Relaxed surfaces of Sc5Sb2Te2 (Cmce)

Miller indices refer to the conventional cell with roughly a = 14.6 Å, b = 7.7 Å, c = 7.7 Å. A slab's termination, or an adsorbate's site, needn't be the most stable one. Unless it was free, the lattice is the bulk crystal's, which may come from another functional.

A (100) slab (8 Sb, 20 Sc and 8 Te atoms), relaxed in r2SCAN+rVV10:
36
Lattice="7.6291 0 0 0 7.653 0 0 0 27.9272" pbc="T T F"
Te 0 0 7.377
Te 3.815 3.826 7.377
Sc 2.571 1.246 8.432
Sc 6.386 2.58 8.432
Sc 1.243 5.073 8.432
Sc 5.058 6.407 8.432
Sb 4.91 1.116 10.34
Sb 1.095 2.71 10.34
Sb 6.534 4.943 10.34
Sb 2.719 6.537 10.34
Sc 0 0 10.366
Sc 3.815 3.826 10.366
Sc 2.616 1.192 12.292
Sc 6.431 2.635 12.292
Sc 1.199 5.018 12.292
Sc 5.013 6.461 12.292
Te 0 0 13.254
Te 3.815 3.826 13.254
Te 3.815 0 14.673
Te 0 3.826 14.673
Sc 1.199 1.192 15.635
Sc 5.013 2.635 15.635
Sc 2.616 5.018 15.635
Sc 6.431 6.461 15.635
Sc 3.815 0 17.561
Sb 6.534 1.116 17.588
Sb 2.719 2.71 17.588
Sc 0 3.826 17.561
Sb 4.91 4.943 17.588
Sb 1.095 6.537 17.588
Sc 1.243 1.246 19.496
Sc 5.058 2.58 19.496
Sc 2.571 5.073 19.496
Sc 6.386 6.407 19.496
Te 3.815 0 20.55
Te 0 3.826 20.55

A (131) slab (20 Sb, 50 Sc and 20 Te atoms), relaxed in r2SCAN+rVV10:
90
Lattice="11.1816 0 0 -4.1284 15.8079 0 0 0 26.0017" pbc="T T F"
Te 8.543 5.275 7.585
Sb -1.07 10.378 7.629
Te 6.308 12.965 7.79
Sb 2.146 13.266 7.847
Sc 2.252 0.867 7.888
Sc 5.785 4.09 7.867
Sb 10.675 1.316 8.169
Sc 6.455 7.162 8.246
Sc 4.393 15.027 8.175
Sb 2.828 3.657 8.304
Sc 3.104 6.65 8.32
Sc -0.054 4.17 8.415
Sc -0.977 7.587 8.407
Te 4.585 9.345 8.465
Sc 1.71 10.318 8.464
Te 6.667 1.441 8.695
Sc 7.503 10.602 8.861
Sc -0.599 12.982 8.968
Sc 4.234 12.01 9.774
Sc -3.708 14.777 9.841
Sb 5.024 5.538 10.184
Te 1.238 7.942 10.243
Sb 8.141 8.205 10.301
Te -0.875 15.715 10.345
Sc 1.861 14.896 10.45
Sc 9.034 1.77 10.562
Sc 1.321 2.132 10.582
Sc 4.722 2.584 10.576
Sc 7.859 5.207 10.621
Sc -0.744 10.069 10.66
Sb 1.471 11.986 10.833
Sb 4.655 14.607 11.034
Sc 2.219 5.317 11.081
Te -2.641 12.267 11.105
Te -0.603 4.29 11.232
Sc 5.259 8.159 11.312
Sc -0.927 7.058 12.148
Sb 11.038 0.48 12.471
Te 7.104 2.885 12.521
Sc 2.197 9.73 12.487
Te 4.99 10.804 12.467
Sb 2.974 3.123 12.829
Sc 7.767 9.891 12.753
Sc 6.568 13.355 12.949
Sc 5.205 5.041 13.001
Sc 3.141 12.945 13.001
Sc -0.286 12.535 13.053
Sc 2.643 0.192 13.249
Sb 7.437 6.96 13.173
Sc 8.214 0.353 13.515
Te 3.307 7.197 13.481
Sb -0.627 9.603 13.53
Te 1.292 15.086 13.534
Sc 0.156 3.025 13.854
Sc 5.151 1.923 14.689
Te -0.168 5.792 14.77
Sc 8.192 4.765 14.921
Te -2.259 13.624 14.896
Sb 1.628 11.283 14.968
Sb 4.812 13.905 15.169
Sc 11.154 0.014 15.342
Sc 2.552 4.875 15.381
Sc 5.689 7.499 15.426
Sc 9.09 7.951 15.42
Sc 1.377 8.313 15.44
Sc 4.421 10.994 15.552
Sb 2.269 1.878 15.7
Te 7.157 10.175 15.657
Te 9.173 2.141 15.759
Sb 5.387 4.545 15.817
Sc -1.192 11.113 16.16
Sc 2.049 13.881 16.227
Sc 6.881 12.909 17.034
Sc -1.221 15.288 17.141
Te 3.744 8.641 17.307
Te 5.826 0.738 17.536
Sc 4.573 15.573 17.538
Sc 0.206 2.496 17.594
Sc -0.717 5.913 17.587
Sc 7.307 3.432 17.682
Sb 7.582 6.425 17.698
Sc 3.955 2.92 17.756
Sb -0.264 8.767 17.833
Sc 1.889 10.864 17.827
Sc 4.626 5.992 18.134
Sc 8.159 9.216 18.114
Sb 4.136 12.625 18.155
Te -0.026 12.926 18.211
Te 1.867 4.807 18.417
Sb -3.829 15.512 18.373

A (312) slab (16 Sb, 40 Sc and 16 Te atoms), relaxed in r2SCAN+rVV10 with the first 32 atoms held:
72
Lattice="11.1816 0 0 0.7384 13.5431 0 0 0 25.7549" pbc="T T F"
Sc 0.86 13.508 10.912
Sb 6.118 10.962 11.236
Te 7.08 1.162 11.342
Sc 9.032 3.332 11.276
Sb 2.966 0.794 11.447
Sc 5.585 7.993 11.44
Sc 11.193 8.529 11.452
Sc 1.293 3.173 11.628
Sb 10.802 5.552 11.808
Sc 3.314 11.36 11.804
Sc 8.921 11.896 11.815
Te 6.688 5.184 11.913
Sc 4.736 3.014 11.98
Sb 8.388 8.927 12.019
Sc 2.465 6.381 12.343
Te 11.73 11.248 12.735
Sc 5.944 13.259 13.02
Te 10.6 1.727 13.306
Sc 8.684 6.594 13.698
Sb 2.761 4.048 14.021
Te 4.461 7.791 14.127
Sc 6.413 9.962 14.061
Sc 2.228 1.079 14.225
Sc 7.835 1.615 14.237
Sb 11.529 7.423 14.232
Sc 9.856 9.803 14.413
Sc 11.138 4.447 14.589
Sc 5.564 4.983 14.6
Sb 8.183 12.182 14.593
Te 4.069 11.814 14.698
Sb 5.031 2.014 14.804
Sc 2.117 9.644 14.765
Te 5.381 1.991 7.724
Sc 11.856 13.484 7.684
Sb 8.673 4.442 8.356
Sb 6.081 7.61 8.464
Sc 3.159 7.219 8.551
Te 10.728 8.142 8.562
Sb 3.096 12.474 8.576
Sc 8.091 1.598 8.689
Sc 2.697 1.95 8.845
Sc 4.61 10.072 8.937
Te 9.616 12.231 8.868
Sb 11.006 2.297 9.108
Sc 5.946 4.671 9.098
Sc 11.459 5.242 9.099
Sc 8.051 9.75 9.259
Sc 0.951 10.652 9.409
Sc 5.821 13.323 9.637
Te 3.123 4.7 9.901
Sc 8.546 6.669 10.135
Te 2.791 8.776 10.795
Te 8.353 4.2 15.233
Sc 10.993 12.984 15.258
Sc 2.595 6.32 15.921
Te 8.017 8.266 16.146
Sc 6.116 13.206 16.404
Sc 10.105 2.463 16.839
Sc 3.083 3.183 16.778
Sc 10.856 7.752 16.939
Sc 5.179 8.304 16.944
Sb 11.331 10.656 16.907
Te 1.304 0.737 17.038
Sc 6.528 2.892 17.147
Sc 8.498 11.033 17.191
Sb 8.124 0.506 17.326
Sc 3.005 11.447 17.331
Te 0.43 4.885 17.502
Sc 7.997 5.726 17.509
Sb 5.053 5.352 17.569
Sb 2.459 8.565 17.687
Te 5.757 10.984 18.263

A (211) slab (20 Sb, 50 Sc and 20 Te atoms), relaxed in r2SCAN+rVV10:
90
Lattice="10.8061 0 0 -0.0338 18.0416 0 0 0 25.8998" pbc="T T F"
Sb 5.442 11.014 7.453
Sc 1.053 17.895 7.89
Sc 4.291 17.925 7.873
Te 10.668 5.53 8.095
Te 5.446 5.47 8.25
Sb 6.463 1.625 8.422
Sc 5.468 8.348 8.404
Sb 9.726 1.578 8.457
Sc 8.095 4.156 8.552
Sc 2.836 10.549 8.577
Sc 8.018 10.564 8.62
Sb 0.024 9.897 8.983
Te 10.685 15.559 9.038
Te 5.48 15.656 9.035
Sc 8.052 17.207 8.954
Sc 1.605 7.338 9.64
Sc 9.13 7.376 9.718
Sb 2.698 1.007 9.931
Sc 0.708 3.281 9.918
Sc 0.105 12.662 10.013
Sc 4.671 3.18 10.101
Te 2.923 12.917 10.26
Te 8.041 12.908 10.281
Sc 2.649 16.028 10.308
Sc 5.458 11.447 10.483
Sb 3.786 8.948 10.727
Sc 0.016 0.045 10.829
Sc 5.389 0.049 10.827
Sb 7.012 8.963 10.781
Sc 8.021 2.148 11.022
Sc 5.403 6.406 11.068
Te 2.691 5.015 11.246
Te 8.105 5.032 11.291
Sb 8.069 17.412 11.723
Sc 6.39 14.883 11.772
Sc 9.692 14.959 11.786
Sc 1.655 10.509 11.895
Sc 9.172 10.493 11.909
Sb 0.022 8.066 11.978
Te 10.734 2.344 12.607
Sc 0.003 5.251 12.639
Te 5.437 2.229 12.789
Sc 2.737 0.959 12.877
Sc 2.693 7.403 12.95
Sc 8.096 7.403 12.95
Sb 1.119 16.429 12.949
Sc 2.649 13.846 13.023
Sb 4.233 16.418 12.951
Te 10.756 12.576 13.111
Sc 5.384 9.555 13.261
Te 5.459 12.461 13.293
Sb 5.364 6.74 13.922
Sc 3.731 4.297 14.005
Sc 7.02 4.313 13.991
Sc 6.467 17.888 14.114
Sc 9.768 17.964 14.128
Sb 8.089 15.435 14.177
Te 8.087 9.774 14.609
Te 2.695 9.791 14.653
Sc -0.017 8.4 14.832
Sc 8.171 12.657 14.878
Sb 9.181 5.842 15.119
Sc -0.003 14.756 15.073
Sc 5.37 14.76 15.071
Sb 1.6 5.858 15.173
Sc 10.735 3.358 15.417
Te 2.463 1.888 15.64
Te 8.151 1.898 15.618
Sc 2.703 16.819 15.592
Sc 0.716 11.626 15.799
Sc 5.281 2.143 15.887
Sc 4.678 11.524 15.982
Sb 2.688 13.798 15.969
Sc 7.062 7.429 16.182
Sc 3.781 7.468 16.26
Sb 5.362 4.909 16.917
Sc 8.106 15.64 16.946
Te 10.679 17.191 16.865
Te 5.474 17.288 16.861
Sc 8.174 4.242 17.279
Sc 2.55 4.256 17.322
Sc 8.097 10.65 17.348
Sb 6.466 13.228 17.443
Sc 10.725 6.458 17.495
Sb 9.729 13.181 17.478
Te 10.746 9.335 17.65
Te 5.524 9.275 17.804
Sc 1.062 14.922 18.027
Sc 4.3 14.952 18.01
Sb 10.75 3.792 18.447

A (131) slab (20 Sb, 50 Sc and 20 Te atoms), relaxed in r2SCAN+rVV10 with the first 32 atoms held:
90
Lattice="11.1816 0 0 -4.1284 15.8079 0 0 0 27.6593" pbc="T T F"
Sb 2.239 1.896 11.648
Sc 4.478 10.94 11.581
Te 9.307 2.162 11.923
Sb 5.38 4.557 11.926
Te 7.243 10.066 11.923
Sc -1.13 11.183 12.058
Sc 1.969 13.833 12.222
Sc 6.932 12.741 13.051
Sc -1.151 15.391 13.215
Sb 7.65 6.21 13.347
Te 5.787 0.7 13.35
Te 3.723 8.604 13.35
Sb -0.391 8.871 13.625
Sc 4.423 15.635 13.692
Sc 3.912 2.863 13.83
Sc 7.355 3.248 13.803
Sc 1.848 10.767 13.83
Sc 0.469 2.477 13.856
Sc -0.727 5.898 13.967
Sb 4.087 12.662 14.034
Te 2.037 5.025 14.309
Te -0.027 12.929 14.309
Sb -3.954 15.324 14.312
Sc 4.847 6.142 14.444
Sc 7.946 8.792 14.608
Sc 1.727 7.7 15.437
Sc 4.826 10.35 15.601
Sb 2.444 1.168 15.733
Te 9.699 3.563 15.737
Te 7.635 11.467 15.737
Sb 5.585 3.83 16.011
Sc -0.782 10.594 16.078
Sc 5.228 8.226 8.013
Sb 10.857 0.325 8.43
Te 5.088 11.039 8.357
Te 7.155 2.934 8.661
Sb 2.949 3.159 8.689
Sc 2.295 9.879 8.663
Sb 7.444 6.989 9.044
Sc 5.159 4.952 9.056
Sc 3.089 12.956 9.11
Sc 7.711 9.939 9.161
Sc -0.18 12.479 9.176
Sc 6.694 13.372 9.187
Sc 2.464 0.243 9.281
Sb -0.626 9.56 9.335
Te 1.238 15.126 9.362
Te 3.179 7.128 9.492
Sc 8.255 0.507 9.697
Sc 0.206 2.853 9.81
Sc 5.028 1.984 10.628
Sc 8.167 4.678 10.814
Te -0.2 5.644 10.926
Sb 1.684 11.28 11.034
Te -2.211 13.622 10.961
Sb 4.784 13.938 11.2
Sc 2.559 4.797 11.29
Sc 5.672 7.524 11.392
Sc -2.033 7.879 11.359
Sc 1.328 8.317 11.394
Sc -4.115 15.785 11.465
Sc 7.811 5.748 16.194
Sc 2.368 13.216 16.265
Sc 5.729 13.655 16.301
Sc -1.976 14.009 16.267
Sc 5.265 0.928 16.369
Sb -1.089 7.595 16.459
Sb 2.012 10.254 16.626
Te 8.024 0.081 16.734
Te 5.907 7.912 16.698
Sc 10.839 1.048 16.846
Sc 2.796 3.741 17.032
Sc 7.618 2.872 17.849
Sc -0.431 5.218 17.962
Te 0.517 14.405 18.167
Te 2.458 6.407 18.298
Sb 4.322 11.973 18.325
Sc 5.361 5.482 18.378
Sc 8.184 8.161 18.473
Sc 0.607 8.577 18.549
Sc 3.876 9.054 18.483
Sc 7.167 11.594 18.498
Sc 2.665 0.773 18.604
Sb -3.748 14.544 18.615
Sb 4.876 2.566 18.97
Te 0.669 2.791 18.998
Sc 1.401 11.654 18.997
Sb 8.149 5.4 19.229
Te -1.392 10.494 19.302
Sc -1.533 13.307 19.646

A (111) slab (12 Sb, 30 Sc and 12 Te atoms), relaxed in r2SCAN+rVV10 with the first 25 atoms held:
54
Lattice="8.1746 0 0 3.5823 10.195 0 0 0 30.1223" pbc="T T F"
Sc 8.806 8.351 11.761
Te 4.355 4.197 12.511
Te 6.147 9.294 12.511
Sb 8.702 2.693 12.551
Sc 4.063 7.146 13.122
Sc 5.903 1.861 13.332
Sc 7.015 5.053 13.357
Sb 9.438 6.47 14.041
Sb 10.493 9.434 14.008
Sc 1.16 0.655 14.693
Sc 2.272 3.848 14.717
Sc 7.694 8.758 14.928
Te 3.819 1.512 15.539
Sb 7.647 3.016 15.498
Te 5.61 6.61 15.539
Sc 2.951 7.553 16.288
Sc 6.383 0.611 16.555
Sc 8.175 5.709 16.555
Sc 5.224 3.865 16.822
Te 2.564 4.808 17.571
Sb 8.702 8.402 17.612
Te 4.355 9.905 17.571
Sc 8.655 2.66 18.182
Sc 3.433 0.567 18.417
Sc 5.903 7.57 18.393
Te 7.963 8.767 7.25
Sc 3.827 1.339 8.202
Sb 2.329 3.898 8.614
Sc 9.246 6.515 8.668
Sc 10.307 9.579 8.711
Sb 1.113 0.616 8.793
Sc 6.079 8.449 9.673
Sc 7.876 3 9.777
Sc 4.678 4.968 9.808
Sb 3.244 7.457 10.27
Te 5.545 1.145 10.514
Te 7.288 5.89 10.537
Sc 2.813 1.861 11.092
Sc 8.126 0.002 11.498
Sc 9.958 5.114 11.469
Sb 5.84 2.006 19.075
Sb 6.972 4.99 19.111
Sc 9.337 6.444 19.67
Sc 10.363 9.55 19.701
Sc 4.221 4.358 19.99
Te 2.188 2.379 20.585
Te 3.783 7.219 20.626
Sb 7.687 8.71 20.904
Sc 5.045 9.851 20.908
Sc 7.537 3.003 21.266
Sc 6.329 6.269 21.603
Sc 4.728 1.333 21.679
Te 7.334 0.362 22.455
Sb 5.272 3.955 22.761

A (113) slab (20 Sb, 50 Sc and 20 Te atoms), relaxed in r2SCAN+rVV10:
90
Lattice="8.1746 0 0 2.5723 21.6753 0 0 0 25.9293" pbc="T T F"
Sb 5.763 10.647 7.528
Te 1.169 7.712 7.629
Sc 6.729 0.708 7.769
Sc 0.807 4.786 7.766
Sb 7.665 14.532 7.84
Te 6.397 18.485 7.848
Sb 10.321 19.753 8.127
Sc 3.612 6.305 8.227
Sc 8.892 17.125 8.177
Sb 1.189 1.846 8.281
Sc 4.022 2.944 8.297
Sc 3.185 9.758 8.337
Sc 4.836 20.827 8.345
Sc 4.98 13.329 8.429
Te 6.17 5.087 8.482
Te 3.313 15.823 8.69
Sc 6.637 8.141 8.772
Sc 8.047 11.776 8.926
Sc 5.992 16.21 9.827
Sc 7.892 20.046 9.905
Te 2.683 12.059 10.02
Sb 2.376 4.501 10.111
Te 5.58 1.43 10.252
Sb 4.203 8.133 10.365
Sc 9.34 14.521 10.444
Sc 8.152 0.03 10.539
Sc 7.791 3.502 10.462
Sc 3.049 18.268 10.52
Sc 5.331 10.836 10.602
Sc 1.33 7.116 10.68
Sb 6.598 13.468 10.808
Te 7.933 9.566 11.035
Sc 2.845 1.795 11.141
Sb 8.438 17.21 11.05
Te 5.168 20.457 11.159
Sc 4.807 5.36 11.336
Sc 2.445 9.848 12.167
Te 7.435 5.778 12.449
Sc 4.216 13.584 12.403
Sb 9.535 19.852 12.44
Te 4.608 16.651 12.491
Sb 0.475 1.909 12.762
Sc 5.883 8.231 12.816
Sc 1.791 4.508 12.965
Sc 7.577 11.877 12.974
Sc 7.165 15.345 12.965
Sc 6.752 18.814 12.955
Sc 5.874 0.784 13.113
Sb 3.107 7.106 13.167
Te 9.721 14.04 13.438
Te 4.322 3.238 13.48
Sb 4.795 10.839 13.489
Sc 10.114 17.106 13.527
Sc 3.71 20.843 13.763
Sc 6.95 3.656 14.593
Sc 8.912 7.221 14.788
Te 9.161 10.234 14.771
Sb 5.891 13.481 14.879
Te 6.396 21.124 14.895
Sb 7.731 17.223 15.121
Sc 2.252 1.899 15.249
Sc 8.998 19.855 15.327
Sc 3.605 8.985 15.39
Sc 3.106 12.422 15.41
Sc 3.966 5.513 15.467
Sc 4.989 16.169 15.486
Sb 7.554 0.882 15.564
Te 6.177 7.585 15.677
Sb 1.206 4.514 15.819
Te 3.471 18.631 15.909
Sc 6.437 10.644 16.024
Sc 8.337 14.481 16.102
Sc 6.282 18.915 17.003
Sc 5.12 0.874 17.158
Te 2.842 14.868 17.239
Te 5.587 3.928 17.447
Sc 9.349 17.362 17.501
Sc 7.735 6.071 17.632
Sb 2.393 7.169 17.648
Sc 1.318 9.863 17.585
Sc 2.97 20.932 17.592
Sc 8.145 2.711 17.702
Sb 4.008 10.937 17.802
Sc 5.438 13.566 17.752
Te 7.932 12.206 18.081
Sb 6.664 16.158 18.09
Sc 2.775 4.229 18.163
Sc 5.028 8.307 18.16
Te 2.414 1.303 18.301
Sb 8.567 20.043 18.401

A (112) slab (16 Sb, 40 Sc and 16 Te atoms), relaxed in r2SCAN+rVV10 with the first 27 atoms held:
72
Lattice="8.1746 0 0 -1.01 15.5288 0 0 0 27.9382" pbc="T T F"
Sc 1.31 7.051 11.671
Te -0.237 9.527 11.655
Te 5.61 1.183 11.982
Sc 7.694 3.413 12.104
Sc 4.214 13.699 12.301
Sc 0 0 12.649
Sc 4.742 5.468 12.564
Sc 2.423 10.061 12.734
Sc 2.951 1.83 12.997
Sc -0.529 12.116 13.194
Te 1.554 14.346 13.316
Te 7.402 6.002 13.643
Sc 5.854 8.478 13.627
Sb 4.846 11.177 13.843
Sb 3.055 7.436 14.095
Sc 1.791 4.819 14.31
Sb 0.528 2.202 14.526
Sb 5.901 13.991 14.778
Sc 5.903 1.161 14.994
Te 4.355 3.636 14.978
Te 1.018 10.822 15.304
Sc 3.102 13.052 15.427
Sc 0.631 7.808 15.623
Sc 0.15 15.106 15.887
Sc 3.582 9.638 15.972
Sc 7.015 4.171 16.057
Sc 6.533 11.468 16.32
Sb 2.929 3.641 7.315
Sc 1.867 1.023 7.698
Sb -0.535 14.028 7.665
Sb 5.752 10.064 7.971
Te 3.4 15.369 8.338
Sc 5.005 12.843 8.479
Te 1.071 7.198 8.641
Sc 3.164 9.291 8.889
Sc 0.72 4.125 9.044
Sc 3.542 5.782 9.208
Sc -0.138 11.408 9.157
Sc 7.036 0.295 9.477
Sc 6.577 7.822 9.638
Sc 4.039 2.492 9.822
Te 6.139 4.73 9.939
Te 2.677 11.834 10.21
Sc 1.195 14.353 10.289
Sb 1.237 1.533 10.468
Sb 6.633 13.309 10.82
Sc 5.331 10.706 10.982
Sb 4.14 8.015 11.163
Sb 2.34 4.352 11.463
Sc 4.007 6.188 16.57
Te 6.184 8.374 16.56
Te 3.865 0.201 16.823
Sc 2.262 2.608 16.959
Sb 1.213 5.289 17.121
Sb 7.593 1.576 17.43
Sc 5.401 14.426 17.596
Sb 3.955 11.82 18.01
Sc 1.151 10.665 18.242
Te -0.038 13.36 18.238
Sb 2.43 8.076 18.455
Te 5.633 4.923 18.769
Sc -0.374 7.141 18.776
Sc 4.956 9.323 18.884
Sc 5.167 1.783 19.013
Sc 2.635 14.103 19.158
Sc 0.013 3.734 19.252
Sc 2.803 5.303 19.463
Sc 0.397 0.285 19.708
Sc 6.103 12.276 19.837
Te 2.455 2.406 20.044
Te 7.375 9.654 20.399
Sb 4.986 14.917 20.619

A (011) slab (16 Sb, 40 Sc and 16 Te atoms), relaxed in r2SCAN+rVV10:
72
Lattice="10.8061 0 0 0 14.4475 0 0 0 25.2607" pbc="T T F"
Sb 2.495 0 7.433
Sb 7.336 7.224 8.246
Te 10.762 2.949 8.404
Sb 3.859 7.224 8.387
Te 10.762 11.499 8.404
Te 4.929 2.961 8.512
Te 4.929 11.487 8.512
Sc 5.07 0 8.635
Sc 10.708 0 8.596
Sc 7.781 2.709 8.709
Sc 7.781 11.738 8.709
Sc 2.089 5.056 8.857
Sc 9.326 5.378 8.901
Sc 9.326 9.069 8.901
Sc 2.089 9.391 8.857
Sb 7.9 0 9.397
Sc 2.455 1.83 9.706
Sc 2.455 12.618 9.706
Sc 5.707 5.425 9.897
Sb 0.37 7.224 9.863
Sc 5.707 9.023 9.897
Sc 9.559 1.85 11.25
Te 8.089 4.302 11.211
Sc 2.969 7.224 11.241
Sc 8.344 7.224 11.208
Te 8.089 10.145 11.211
Sc 9.559 12.597 11.25
Sc 6.241 1.973 11.328
Sc 6.241 12.474 11.328
Sb 0.933 0 11.386
Sb 4.128 0 11.36
Te 2.873 4.257 11.446
Te 2.873 10.19 11.446
Sc 0.108 5.346 12.117
Sc 0.108 9.102 12.117
Sb 5.647 7.224 12.332
Sb 7.869 0 12.929
Sc 2.602 1.878 13.143
Sc 2.602 12.569 13.143
Te 10.643 2.967 13.815
Te 10.643 11.481 13.815
Sc 7.275 5.251 13.933
Sb 1.777 7.224 13.875
Sb 9.388 7.224 13.9
Sc 7.275 9.197 13.933
Sc 10.547 0 14.019
Te 5.428 2.921 14.05
Sc 3.957 5.373 14.011
Sc 3.957 9.074 14.011
Te 5.428 11.526 14.05
Sc 5.172 0 14.053
Sb 2.34 0 15.398
Sc 7.809 1.799 15.364
Sc 7.809 12.649 15.364
Sc 0.255 5.394 15.555
Sc 0.255 9.054 15.555
Sb 5.616 7.224 15.864
Sc 4.19 1.846 16.359
Sc 0.621 2.168 16.404
Sc 0.621 12.28 16.404
Sc 4.19 12.602 16.359
Sc 5.735 4.515 16.552
Sc 8.446 7.224 16.626
Sc 5.735 9.933 16.552
Te 8.587 4.263 16.749
Sc 2.808 7.224 16.665
Te 8.587 10.184 16.749
Sb 9.657 0 16.874
Te 2.754 4.275 16.856
Te 2.754 10.173 16.856
Sb 6.18 0 17.015
Sb 0.215 7.224 17.828

A (421) slab (20 Sb, 50 Sc and 20 Te atoms), relaxed in r2SCAN+rVV10 with the first 47 atoms held:
90
Lattice="11.1816 0 0 3.39 15.1879 0 0 0 29.2285" pbc="T T F"
Sb 0.946 4.085 11.757
Sc 12.038 9.935 11.844
Sc 10.01 1.936 11.958
Sb 10.063 7.65 11.978
Sc 7.258 6.97 12.117
Sc 8.595 10.194 12.131
Sc 9.932 13.417 12.145
Sc 3.791 3.263 12.303
Sb 7.128 12.738 12.284
Sc 5.152 10.453 12.417
Sb 1.673 1.115 12.505
Sc 1.685 6.746 12.604
Te 12.697 14.226 12.619
Te 5.787 1.065 12.884
Sc 9.888 5.097 13.372
Te 2.809 9.129 13.861
Sc 6.911 3.448 14.141
Te 10.47 11.156 14.126
Sb 6.922 9.079 14.24
Sc 6.833 14.929 14.328
Sc 4.805 6.93 14.442
Sb 4.858 12.644 14.461
Sc 0 0 14.614
Sc 1.337 3.223 14.628
Sc 13.235 11.965 14.6
Sb 9.714 2.544 14.767
Sc 9.767 8.257 14.787
Sc 7.738 0.259 14.901
Sb 7.649 6.109 14.988
Te 4.102 4.032 15.103
Sc 7.661 11.74 15.087
Te 11.763 6.059 15.368
Sc 4.683 10.091 15.856
Te 8.785 14.123 16.344
Te 1.875 0.962 16.609
Sc 12.887 8.442 16.625
Sb 12.899 14.073 16.724
Sc 9.419 4.735 16.811
Sb 7.444 2.45 16.945
Sc 10.781 11.924 16.925
Sc 4.639 1.771 17.084
Sc 5.976 4.994 17.098
Sc 7.313 8.217 17.112
Sb 4.509 7.538 17.251
Sc 4.562 13.252 17.27
Sc 2.533 5.253 17.384
Sb 13.626 11.103 17.472
Sc 4.141 0.403 7.887
Sc 12.484 10.303 8.582
Te 5.343 14.167 8.856
Te 9.632 1.23 9.131
Sb 9.599 14.311 9.114
Sb 12.32 7.582 9.194
Sb 4.18 2.769 9.321
Sc 9.496 8.65 9.416
Sc 7.491 12.176 9.598
Sc 1.305 1.896 9.732
Sc 2.573 5.138 9.703
Sb 10.295 11.318 9.929
Sc 12.384 13.566 9.855
Te 6.615 9.227 10.032
Sc 10.367 5.482 10.072
Sc 6.827 1.715 10.204
Te 3.18 11.33 10.35
Sc 3.611 8.471 10.584
Sc 3.901 0.105 10.905
Te 7.981 4.167 11.313
Te 4.481 6.007 11.685
Sc 4.321 13.654 11.701
Sc 10.269 1.537 17.538
Te 10.099 9.172 17.553
Te 6.584 11.018 17.922
Sc 10.663 15.081 18.322
Sc 10.847 6.695 18.7
Te 11.453 3.876 18.838
Sc 7.734 13.481 19.02
Te 7.906 5.956 19.215
Sc 4.175 9.685 19.161
Sc 2.201 1.643 19.341
Sb 4.23 3.863 19.274
Sc 12.017 10.047 19.546
Sc 13.272 13.277 19.499
Sc 7.029 2.991 19.634
Sc 5.005 6.488 19.799
Sb 2.207 7.536 19.772
Sb 10.392 12.421 19.891
Sb 4.959 0.87 20.131
Te 4.938 13.994 20.085
Te 9.204 1.013 20.377
Sc 10.414 14.774 21.35

A (331) slab (20 Sb, 50 Sc and 20 Te atoms), relaxed in r2SCAN+rVV10:
90
Lattice="8.1746 0 0 3.5823 23.8655 0 0 0 26.1526" pbc="T T F"
Te 11.178 21.326 7.398
Sc 0.417 0.143 7.874
Te 6.05 1.519 7.906
Sb 5.006 16.398 8.219
Sb 4.077 12.073 8.341
Sc 5.716 6.849 8.379
Sc 2.745 14.662 8.548
Sc 3.233 18.633 8.462
Sb 3.038 6.308 8.689
Sc 3.542 9.278 8.746
Sb 2.208 2.284 8.939
Sc 5.428 21.148 8.87
Sc 7.6 23.744 9.3
Sc 4.65 3.768 9.408
Te 7.393 4.907 9.442
Te 9.267 16.955 9.52
Sc 9.634 11.81 9.751
Sc 8.799 7.528 9.86
Te 6.2 9.047 9.97
Sc 5.754 14.177 9.963
Sc 6.611 18.006 10.014
Te 7.99 20.764 9.956
Sc 7.658 1.995 10.332
Sc 10.672 21.877 10.453
Sb 4.891 23.449 10.528
Sc 1.749 4.559 10.777
Sb 4.294 19.436 10.885
Sc 3.653 16.578 10.997
Sb 3.138 13.687 11.204
Sb 2.307 9.597 11.318
Sc 4.03 7.16 11.407
Sc 4.699 11.239 11.372
Te 7.393 12.37 11.689
Sc 9.584 19.039 11.742
Te 5.564 0.281 11.785
Sc 8.862 15.029 11.849
Sc 2.928 1.567 11.915
Te 4.237 4.244 12.255
Te 6.194 16.163 12.32
Sc 5.94 21.437 12.296
Sc 6.964 5.34 12.396
Sc 7.689 9.359 12.421
Sb 1.253 6.875 12.616
Sb 0.517 2.881 12.851
Sc 0 0 13.076
Sc 1.791 11.933 13.076
Sb 11.24 20.984 13.301
Sb 10.504 16.99 13.537
Sc 4.068 14.506 13.731
Te 5.563 7.703 13.833
Sc 4.793 18.526 13.757
Sc 5.817 2.429 13.857
Te 7.52 19.622 13.897
Sc 8.829 22.298 14.238
Sc 2.895 8.837 14.303
Sc 2.173 4.827 14.411
Te 6.193 23.584 14.368
Te 4.364 11.495 14.464
Sc 7.727 16.705 14.746
Sc 7.057 12.626 14.78
Sb 9.45 14.269 14.834
Sb 8.619 10.179 14.949
Sc 8.104 7.288 15.155
Sb 7.463 4.429 15.268
Sc 10.008 19.307 15.376
Sb 6.866 0.416 15.625
Sc 1.085 1.989 15.7
Sc 4.099 21.871 15.82
Sc 5.146 5.86 16.138
Te 3.767 3.101 16.197
Sc 6.003 9.689 16.19
Te 5.557 14.818 16.183
Sc 2.958 16.337 16.293
Sc 2.123 12.056 16.402
Te 2.49 6.91 16.632
Te 4.364 18.959 16.711
Sc 7.107 20.097 16.745
Sc 4.157 0.121 16.853
Sb 9.549 21.582 17.214
Sc 6.328 2.718 17.282
Sc 8.215 14.588 17.406
Sb 8.719 17.558 17.464
Sc 9.012 9.204 17.605
Sc 8.524 5.232 17.69
Sb 7.68 11.793 17.811
Sc 6.041 17.017 17.774
Sb 6.751 7.467 17.934
Te 5.707 22.347 18.247
Sc 11.34 23.723 18.279
Te 0.579 2.539 18.755
